Relaxed crystal structures

Fe3Ge2Sb (P6/mmm), relaxed in r2SCAN:
{"group": "P6/mmm", "cell": {"a": 5.23, "c": 4.014}, "sites": [["Fe", "3f", 0.5, 0, 0], ["Sb", "1a", 0, 0, 0], ["Ge", "2d", "1/3", "2/3", 0.5]]}
